Relaxed surfaces of SnRh3Sc4 (P4/mmm)

Miller indices refer to the conventional cell with roughly a = 4.5 Å, c = 7.1 Å. A slab's termination, or an adsorbate's site, needn't be the most stable one. Unless it was free, the lattice is the bulk crystal's, which may come from another functional.

A (112) slab with NH added as an adsorbate (HNRh9Sc12Sn3), relaxed in RPBE with the first 14 atoms held:
26
Lattice="6.4876 0 0 0 9.6583 0 0 0 19.896" pbc="T T F"
Sn 0 5.38 5.973
Sc 1.589 2.834 6.223
Sc 4.899 2.834 6.223
Sc 1.649 7.937 6.378
Sc 4.839 7.937 6.378
Rh 0 0.604 6.483
Rh 3.244 0.598 6.505
Rh 3.244 5.474 6.629
Sc 1.622 0.602 8.603
Sc 4.866 0.602 8.603
Rh 0 3.122 8.698
Sn 3.244 3.122 8.698
Rh 0 7.951 8.698
Rh 3.244 7.951 8.698
Sc 1.602 5.626 8.713
Sc 4.885 5.626 8.713
Rh 3.245 0.652 10.742
Rh 0 5.7 10.837
Rh 3.243 5.871 10.883
Sc 1.656 8.002 10.992
Sc 4.832 8.001 10.992
Sc 1.626 3.465 11.246
Sc 4.86 3.464 11.247
Sn 6.486 0.919 11.363
N 3.243 4.232 12.288
H 3.241 4.53 13.27

A (112) slab with NH added as an adsorbate (HNRh9Sc12Sn3), relaxed in RPBE with the first 14 atoms held:
26
Lattice="6.4876 0 0 0 9.6583 0 0 0 19.896" pbc="T T F"
Sn 0 5.38 5.973
Sc 1.589 2.834 6.223
Sc 4.899 2.834 6.223
Sc 1.649 7.937 6.378
Sc 4.839 7.937 6.378
Rh 0 0.604 6.483
Rh 3.244 0.598 6.505
Rh 3.244 5.474 6.629
Sc 1.622 0.602 8.603
Sc 4.866 0.602 8.603
Rh 0 3.122 8.698
Sn 3.244 3.122 8.698
Rh 0 7.951 8.698
Rh 3.244 7.951 8.698
Sc 1.598 5.587 8.671
Sc 4.89 5.587 8.671
Rh 3.238 0.834 10.743
Rh 3.245 5.602 10.798
Rh 6.486 5.741 10.799
Sc 1.666 7.851 10.99
Sc 4.822 7.856 10.988
Sc 1.577 3.308 11.185
Sc 4.91 3.303 11.184
Sn 0.007 0.66 11.348
N 0 2.685 12.417
H -0.001 2.54 13.432

A (112) slab with NH2 added as an adsorbate (H2NRh9Sc12Sn3), relaxed in RPBE with the first 14 atoms held:
27
Lattice="6.4876 0 0 0 9.6583 0 0 0 19.896" pbc="T T F"
Sn 0 5.38 5.973
Sc 1.589 2.834 6.223
Sc 4.899 2.834 6.223
Sc 1.649 7.937 6.378
Sc 4.839 7.937 6.378
Rh 0 0.604 6.483
Rh 3.244 0.598 6.505
Rh 3.244 5.474 6.629
Sc 1.622 0.602 8.603
Sc 4.866 0.602 8.603
Rh 0 3.122 8.698
Sn 3.244 3.122 8.698
Rh 0 7.951 8.698
Rh 3.244 7.951 8.698
Sc 1.584 5.601 8.676
Sc 4.904 5.601 8.676
Rh 3.244 0.518 10.75
Rh 3.244 5.731 10.738
Rh 0 5.669 10.862
Sc 1.647 7.971 10.979
Sc 4.841 7.971 10.979
Sn 0 0.949 11.287
Sc 1.658 3.507 11.339
Sc 4.83 3.507 11.338
N 3.244 3.314 12.877
H 3.244 2.44 13.414
H 3.244 4.08 13.559

A (112) slab with NH2 added as an adsorbate (H2NRh9Sc12Sn3), relaxed in RPBE with the first 14 atoms held:
27
Lattice="6.4876 0 0 0 9.6583 0 0 0 19.896" pbc="T T F"
Sn 0 5.38 5.973
Sc 1.589 2.834 6.223
Sc 4.899 2.834 6.223
Sc 1.649 7.937 6.378
Sc 4.839 7.937 6.378
Rh 0 0.604 6.483
Rh 3.244 0.598 6.505
Rh 3.244 5.474 6.629
Sc 1.622 0.602 8.603
Sc 4.866 0.602 8.603
Rh 0 3.122 8.698
Sn 3.244 3.122 8.698
Rh 0 7.951 8.698
Rh 3.244 7.951 8.698
Sc 1.603 5.628 8.703
Sc 4.885 5.628 8.703
Rh 3.244 0.754 10.732
Rh 0 5.652 10.84
Rh 3.244 5.894 10.914
Sc 1.648 8.008 10.985
Sc 4.84 8.008 10.985
Sc 1.637 3.433 11.164
Sc 4.851 3.433 11.164
Sn 0 0.935 11.395
N 3.244 4.364 12.551
H 2.453 4.579 13.176
H 4.034 4.579 13.176
